Relaxed point defects in LaVO4 (I41/amd)

Each is one defect in a periodic cell, named by the atoms that it adds and removes. Nearby atoms may have rearranged, and its site needn't be the most stable one. Unless it was free, the lattice is the bulk crystal's, which may come from another functional.

One interstitial He atom (HeLa8O32V8), relaxed in r2SCAN with the lattice free:
49
Lattice="0.0112 -7.4782 6.5365 -0.0127 -7.4785 -6.5369 7.4765 0.0006 -6.5231" pbc="T T T"
O 6.177 -9.316 -10.064
O 6.17 -5.629 -9.53
O 3.78 -8.047 -8.456
V 3.767 -9.37 -7.371
O 2.402 -5.722 -6.854
O 5.05 -5.534 -6.758
O 2.439 -9.356 -6.291
O 5.084 -9.382 -6.28
V 3.684 -5.644 -5.726
O 0.008 -6.954 -5.189
He 5.629 -3.711 -4.904
O 3.749 -11.792 -4.649
O 3.769 -6.965 -4.639
O 3.512 -4.337 -4.641
La 3.757 -9.375 -4.1
V 0.015 -5.637 -4.096
La 3.742 -1.879 -4.098
O 1.343 -9.345 -3.557
O 6.176 -9.381 -3.539
O 6.209 -5.534 -3.061
O 1.327 -5.654 -2.998
La 3.773 -13.103 -2.455
V 0.024 -9.348 -2.464
La 3.756 -5.633 -2.471
O 3.755 -10.682 -1.908
O 3.756 -8.039 -1.933
O 3.77 -3.209 -1.928
O 0.029 -10.682 -1.388
O 0.029 -8.038 -1.362
O 7.48 -8.046 -1.364
O 0.015 -3.21 -1.368
La 0.008 -13.103 -0.841
V 3.76 -9.348 -0.832
La 0.026 -5.633 -0.825
O 2.455 -5.654 -0.297
O 5.089 -5.629 -0.289
O 5.084 -9.318 0.245
O 2.441 -9.345 0.261
La 0.027 -9.375 0.804
V 3.768 -5.636 0.8
La 0.044 -1.879 0.802
O 0.014 -6.965 1.342
O 0.269 -4.337 1.345
O 0.033 -11.792 1.353
O 3.775 -6.954 1.893
V 0.099 -5.645 2.43
O 1.345 -9.356 2.995
O 1.381 -5.722 3.557
V 0.017 -9.37 4.075
